Relaxed structures: Fd-3m ZnAl2O4(100) on Pm-3m PbTiO3(100)

1 cell of ZnAl2O4(100) on 2 of PbTiO3(100), with [01-1] along [011]; the film is strained by −2.5% and −2.5% in the plane and +2.7% along its normal. The learned potential PET-MAD placed the film on the substrate, for up to three pairs of terminations. DFT then relaxed up to 6 Å on each side of the interface, with the rest of the substrate held and the rest of the film rigid, and the same atoms of each slab alone.

The interface (18 Al, 66 O, 10 Pb, 10 Ti and 9 Zn atoms), relaxed in r2SCAN+rVV10:
113
Lattice="3.9296 3.9296 0 -3.9296 3.9296 0 0 0 51.84" pbc="T T F"
O 1.829 1.958 6.747
O 1.829 5.888 6.747
Pb -3.491 3.977 6.762
Pb 0.438 3.977 6.762
Ti -1.837 1.986 8.621
O -2.087 3.921 8.63
O 1.842 3.921 8.63
Ti -1.837 5.916 8.621
O -0.039 1.934 8.668
O -0.039 5.864 8.668
O 1.879 1.951 10.644
O 1.879 5.88 10.644
Pb -3.72 3.962 10.676
Pb 0.21 3.962 10.676
Ti -1.965 1.965 12.604
O 0 1.965 12.604
Ti 1.965 1.965 12.604
O -1.965 3.93 12.604
O 1.965 3.93 12.604
O 0 5.894 12.604
Pb 0 0 14.569
O -1.965 1.965 14.569
O 1.965 1.965 14.569
Pb 0 3.93 14.569
Ti -1.965 1.965 16.534
O 0 1.965 16.534
Ti 1.965 1.965 16.534
O -1.965 3.93 16.534
O 1.965 3.93 16.534
O 0 5.894 16.534
Pb 0 0 18.499
O -1.965 1.965 18.499
O 1.965 1.965 18.499
Pb 0 3.93 18.499
O -0.033 1.951 20.326
O 1.912 3.928 20.417
Ti -1.91 5.941 20.431
Ti -1.871 1.965 20.465
O -2.009 3.915 20.481
O -0.041 5.893 20.542
O 1.659 2.01 22.402
Pb 0.024 3.947 22.439
Pb -3.725 3.968 22.382
O -1.753 1.895 22.497
O -0.077 6.041 23.968
O -1.887 3.953 24.294
Ti -1.79 6.001 24.268
O 1.504 3.865 24.419
Ti 2.031 5.68 24.46
O -0.2 1.221 25.01
Al -2.825 4.162 25.909
O 1.256 6.325 26.075
O -1.854 5.681 26.222
Zn -0.02 5.344 27.078
O -3.087 4.316 27.844
O -0.717 2.199 28.042
Al 1.1 2.285 28.051
O 1.148 4.181 28.161
Al 3 4.373 28.332
O -0.985 6.395 28.403
Zn -1.921 3.252 29.07
O 1.114 2.412 30.058
O 2.847 4.216 30.147
Al 0.97 4.264 30.22
Al -0.961 6.247 30.247
O -0.89 4.357 30.342
O 0.917 6.152 30.353
Zn 0.047 1.373 31.266
O 0.894 4.36 32.144
O -0.875 6.152 32.144
Al -0.974 4.273 32.292
Al 0.991 6.238 32.292
O -1.071 2.395 32.441
O -2.84 4.188 32.44
Zn 1.973 3.291 33.327
O -1.06 4.175 34.213
O 1.078 6.336 34.213
Al -0.973 2.308 34.362
Al -2.939 4.272 34.361
O 0.905 2.21 34.51
O 3.042 4.371 34.51
Zn 0.007 5.255 35.396
O -0.875 2.222 36.282
O -3.036 4.36 36.282
Al 0.991 2.309 36.431
Al 2.956 4.273 36.43
O 1.09 4.188 36.579
O -1.071 6.325 36.579
Zn -1.956 3.291 37.465
O 1.077 2.406 38.352
O 2.869 4.175 38.352
Al 0.991 4.272 38.5
Al -0.973 6.237 38.5
O -0.888 4.371 38.648
O 0.905 6.139 38.649
Zn 0.058 1.274 39.524
O 0.895 4.349 40.424
O -0.885 6.142 40.433
O -1.008 2.43 40.642
Al -0.984 4.295 40.572
Al 1.002 6.233 40.563
O -2.821 4.166 40.751
Zn 1.839 3.147 41.613
O 1.157 6.227 42.406
Al -0.888 2.271 42.461
O -1.047 4.114 42.698
O 2.947 4.371 42.714
Al -2.959 4.119 42.835
O 0.863 2.051 42.888
Zn 0.219 5.254 43.88
Al 2.638 3.826 44.398
O 0.323 7.218 44.535
O 1.214 4.279 45.105

The strained slab of Fd-3m ZnAl2O4(100) alone (18 Al, 36 O and 9 Zn atoms), relaxed in r2SCAN+rVV10:
63
Lattice="3.9296 3.9296 0 -3.9296 3.9296 0 0 0 33.6" pbc="T T F"
O 0.973 6.492 7.088
O -1.998 5.62 7.657
Al -2.525 4.007 7.756
Zn 0.003 5.492 8.313
O -0.718 2.19 9.319
Al 1.137 2.306 9.361
O 1.138 4.219 9.513
O -3.042 4.277 9.466
Al 2.99 4.37 9.737
O -0.972 6.417 9.788
Zn -1.829 3.172 10.573
O 1.096 2.44 11.443
O 2.831 4.247 11.55
Al 0.963 4.278 11.617
Al -0.974 6.261 11.632
O -0.889 4.373 11.759
O 0.908 6.157 11.773
Zn 0.057 1.387 12.667
O 0.89 4.371 13.548
O -0.879 6.162 13.548
Al -0.977 4.284 13.696
Al 0.988 6.249 13.697
O -1.074 2.406 13.845
O -2.843 4.198 13.845
Zn 1.97 3.301 14.731
O -1.064 4.186 15.618
O 1.074 6.347 15.618
Al -0.977 2.319 15.766
Al -2.942 4.283 15.766
O 0.901 2.22 15.915
O 3.038 4.382 15.914
Zn 0.004 5.266 16.801
O -0.878 2.233 17.687
O -3.039 4.371 17.687
Al 0.988 2.319 17.835
Al 2.953 4.284 17.835
O 1.086 4.198 17.984
O -1.074 6.335 17.984
Zn -1.96 3.301 18.87
O 1.074 2.417 19.756
O 2.866 4.186 19.756
Al 0.987 4.283 19.905
Al -0.977 6.248 19.905
O -0.891 4.382 20.053
O 0.901 6.15 20.054
Zn 0.054 1.284 20.929
O 0.892 4.36 21.829
O -0.888 6.152 21.837
O -1.012 2.44 22.047
Al -0.987 4.305 21.977
Al 0.999 6.243 21.967
O -2.825 4.177 22.155
Zn 1.835 3.157 23.017
O 1.154 6.238 23.811
Al -0.891 2.281 23.865
O -1.051 4.125 24.103
O 2.943 4.382 24.118
Al -2.963 4.13 24.24
O 0.86 2.062 24.292
Zn 0.215 5.265 25.284
Al 2.635 3.837 25.803
O 0.32 7.229 25.94
O 1.211 4.29 26.509

The interface (18 Al, 66 O, 10 Pb, 10 Ti and 9 Zn atoms), relaxed in r2SCAN+rVV10:
113
Lattice="3.9296 3.9296 0 -3.9296 3.9296 0 0 0 51.84" pbc="T T F"
O 1.829 1.958 6.597
Pb -3.491 3.977 6.611
Pb 0.438 3.977 6.611
O 1.829 5.888 6.597
O -0.039 1.934 8.518
Ti -1.837 1.986 8.471
O -2.087 3.921 8.48
O 1.842 3.921 8.48
Ti -1.837 5.916 8.471
O -0.039 5.864 8.518
O 1.879 1.951 10.493
Pb -3.72 3.962 10.526
Pb 0.21 3.962 10.526
O 1.879 5.88 10.493
Ti -1.965 1.965 12.454
O 0 1.965 12.454
Ti 1.965 1.965 12.454
O -1.965 3.93 12.454
O 1.965 3.93 12.454
O 0 5.894 12.454
Pb 0 0 14.419
O -1.965 1.965 14.419
O 1.965 1.965 14.419
Pb 0 3.93 14.419
Ti -1.965 1.965 16.384
O 0 1.965 16.384
Ti 1.965 1.965 16.384
O -1.965 3.93 16.384
O 1.965 3.93 16.384
O 0 5.894 16.384
Pb 0 0 18.348
O -1.965 1.965 18.348
O 1.965 1.965 18.348
Pb 0 3.93 18.348
O -0.033 2.062 20.292
O -2.063 3.964 20.28
O 1.969 3.962 20.306
Ti -1.901 5.824 20.287
Ti 2.018 5.822 20.3
O -0.029 5.899 20.325
O 1.869 1.996 22.27
O -1.972 2.063 22.292
Pb 0.087 3.721 22.319
Pb -3.79 3.833 22.324
O 1.893 3.985 24.092
O -1.911 3.976 24.184
Ti -1.817 5.755 24.169
Ti 1.882 5.752 24.215
O 0.013 6.017 24.283
O -0.024 1.98 24.359
Al 0.036 2.135 26.117
O 1.769 2.151 26.098
O -1.698 1.926 26.32
Zn 2.754 2.985 27.366
O 0.04 2.427 28.039
Al -1.901 2.278 28.104
O -1.717 4.096 28.22
O 0.175 6.088 28.414
Al 0.032 4.21 28.527
O 1.938 4.312 28.485
Zn 1.11 1.292 29.277
O -1.949 2.194 30.214
O 0.209 4.363 30.325
Al 2.098 4.282 30.393
Al 0.137 6.251 30.397
O 0.037 0.26 30.517
O 2.177 2.398 30.514
Zn -0.91 3.245 31.43
O 2.187 4.189 32.309
O 0.026 6.327 32.309
Al 0.124 0.346 32.458
Al 2.088 2.31 32.458
O 0.222 2.225 32.606
O -1.939 4.362 32.606
Zn 1.105 5.257 33.492
O 0.21 0.444 34.379
O 2.002 2.212 34.379
Al 0.123 2.31 34.527
Al -1.841 4.275 34.527
O -1.755 2.408 34.675
O 0.037 4.177 34.676
Zn 3.069 3.293 35.562
O 0.026 2.398 36.448
O -1.743 4.189 36.448
Al -1.841 2.31 36.596
Al 0.124 4.276 36.597
O 1.991 4.362 36.745
O 0.222 6.155 36.745
Zn 1.105 1.328 37.631
O -1.928 2.212 38.518
O 0.21 4.373 38.518
Al 2.088 4.275 38.666
Al 0.123 6.239 38.666
O 0.037 0.247 38.815
O 2.174 2.408 38.814
Zn -0.91 3.341 39.688
O 2.17 4.182 40.59
O 0.032 6.327 40.6
Al 0.123 0.356 40.728
Al 2.112 2.301 40.737
O 0.247 2.276 40.81
O -1.944 4.392 40.914
Zn 0.973 5.127 41.776
O 0.123 0.51 42.572
Al 0.091 2.396 42.625
O 1.937 2.237 42.859
O -1.734 2.3 42.884
O -0.127 4.151 43.045
Al -1.987 4.256 43.001
Zn 3.068 3.521 44.036
Al 1.641 5.929 44.569
O -2.798 3.617 44.703
O 2.086 4.501 45.269

The strained slab of Fd-3m ZnAl2O4(100) alone (18 Al, 36 O and 9 Zn atoms), relaxed in r2SCAN+rVV10:
63
Lattice="3.9296 3.9296 0 -3.9296 3.9296 0 0 0 33.6" pbc="T T F"
O 1.838 2.317 7.09
O -1.219 1.358 7.66
Al 0.394 1.885 7.758
Zn 2.838 3.284 8.315
O -1.716 4.005 9.321
Al -1.834 2.15 9.364
O 0.125 2.399 9.47
O 0.184 6.078 9.515
Al 0.034 4.226 9.74
O 1.917 4.259 9.791
Zn -2.698 5.116 10.575
O -1.967 2.191 11.446
Al 2.073 4.263 11.635
O 0.157 4.386 11.553
Al 0.125 6.253 11.62
O 0.032 0.244 11.762
O 2.175 2.382 11.776
Zn -0.913 3.229 12.67
O 2.183 4.177 13.551
O 0.022 6.316 13.551
Al 0.12 0.334 13.7
Al 2.084 2.299 13.7
O 0.218 2.213 13.848
O -1.942 4.35 13.848
Zn 1.102 5.246 14.734
O 0.206 0.432 15.621
O 1.998 2.201 15.621
Al 0.119 2.298 15.769
Al -1.845 4.263 15.769
O -1.759 2.397 15.917
O 0.033 4.165 15.918
Zn 3.065 3.281 16.804
O 0.022 2.386 17.69
O -1.746 4.177 17.69
Al -1.845 2.299 17.838
Al 0.12 4.264 17.839
O 1.987 4.35 17.987
O 0.218 6.143 17.987
Zn 1.102 1.316 18.873
O -1.932 2.201 19.76
O 0.206 4.362 19.76
Al 2.085 4.263 19.908
Al 0.119 6.228 19.908
O 0.033 0.235 20.057
O 2.17 2.397 20.056
Zn -0.914 3.329 20.93
O 2.166 4.17 21.832
O 0.029 6.315 21.842
Al 0.119 0.344 21.97
Al 2.108 2.29 21.979
O 0.243 2.264 22.052
O -1.948 4.381 22.156
Zn 0.969 5.115 23.018
O 0.119 0.499 23.814
Al 0.087 2.384 23.867
O 1.933 2.226 24.101
O -1.738 2.288 24.126
Al -1.991 4.245 24.243
O -0.131 4.139 24.287
Zn 3.065 3.51 25.278
Al 1.637 5.918 25.811
O -2.802 3.606 25.945
O 2.082 4.489 26.511

The interface (18 Al, 66 O, 10 Pb, 10 Ti and 9 Zn atoms), relaxed in r2SCAN+rVV10:
113
Lattice="3.9296 3.9296 0 -3.9296 3.9296 0 0 0 51.84" pbc="T T F"
O 0.057 2.022 6.52
O -1.902 3.98 6.524
O 2.028 3.98 6.524
O 0.057 5.951 6.52
Ti 1.885 1.895 6.664
Ti 1.885 5.824 6.664
Pb -0.122 3.829 8.356
Pb 3.807 3.829 8.356
O -1.912 2.011 8.489
O -1.912 5.941 8.489
Ti 1.895 1.903 10.509
O 0.043 2.012 10.487
O -1.908 3.965 10.489
O 2.021 3.965 10.489
Ti 1.895 5.833 10.509
O 0.042 5.941 10.487
Pb 0 0 12.429
O -1.965 1.965 12.429
O 1.965 1.965 12.429
Pb 0 3.93 12.429
Ti -1.965 1.965 14.394
O 0 1.965 14.394
Ti 1.965 1.965 14.394
O -1.965 3.93 14.394
O 1.965 3.93 14.394
O 0 5.894 14.394
Pb 0 0 16.359
O -1.965 1.965 16.359
O 1.965 1.965 16.359
Pb 0 3.93 16.359
Ti -1.965 1.965 18.324
O 0 1.965 18.324
Ti 1.965 1.965 18.324
O -1.965 3.93 18.324
O 1.965 3.93 18.324
O 0 5.894 18.324
Pb 0.005 0.167 20.271
Pb 0.054 4.111 20.283
O -1.948 5.846 20.299
O 1.92 5.803 20.279
O -0.004 1.873 22.203
Ti 1.961 2.055 22.232
O -1.99 3.911 22.243
O 1.93 3.859 22.244
Ti -1.922 2.113 22.289
O -0.029 5.78 22.324
O 2.012 5.737 24.141
Pb -0.07 0.357 24.244
Pb 0.157 4.362 24.197
O -2.077 5.776 24.301
O -0.213 6.026 26.026
Al -1.93 5.809 26.089
O 0.341 1.516 26.441
Zn 0.821 6.416 27.471
O -1.832 5.957 28.143
Al 0.174 1.859 28.214
O 0.35 3.715 28.261
O -1.704 1.752 28.503
Al 2.103 3.795 28.628
O -3.864 3.893 28.593
Zn -0.773 4.808 29.357
O 0.101 1.799 30.29
O 2.258 3.963 30.424
Al -1.748 1.918 30.485
Al -3.71 3.877 30.482
O -1.84 3.784 30.608
O 0.295 5.92 30.607
Zn 1.137 2.842 31.522
O -1.853 1.999 32.399
O -3.622 3.79 32.399
Al -1.756 3.877 32.547
Al 0.209 5.841 32.547
O 0.112 3.963 32.696
O -1.658 5.756 32.695
Zn -0.774 0.929 33.582
O -1.67 3.974 34.468
O 0.122 5.743 34.468
Al 0.209 3.876 34.617
Al -1.757 5.841 34.617
O 0.295 2.01 34.765
O 2.087 3.778 34.765
Zn -2.74 2.894 35.651
O 0.307 3.79 36.537
O -1.854 5.928 36.537
Al 0.209 1.912 36.685
Al 2.174 3.877 36.686
O -1.658 1.826 36.834
O -3.818 3.963 36.834
Zn -0.774 4.859 37.72
O 0.122 1.813 38.607
O 2.26 3.974 38.607
Al -1.757 1.911 38.755
Al -3.721 3.876 38.755
O -1.842 3.778 38.904
O 0.295 5.939 38.904
Zn 1.14 2.942 39.777
O -1.847 1.998 40.689
O -3.64 3.783 40.679
Al -1.756 3.887 40.817
Al 0.233 5.833 40.826
O -1.633 5.807 40.9
O 0.106 3.994 41.003
Zn 3.023 4.728 41.865
O -1.757 4.041 42.661
Al -1.789 5.927 42.714
O 0.057 5.768 42.949
O 0.316 1.901 42.973
O 1.923 3.752 43.135
Al 0.063 3.857 43.09
Zn -2.741 3.123 44.125
Al -0.238 1.601 44.659
O -0.748 3.219 44.792
O -3.723 4.102 45.359
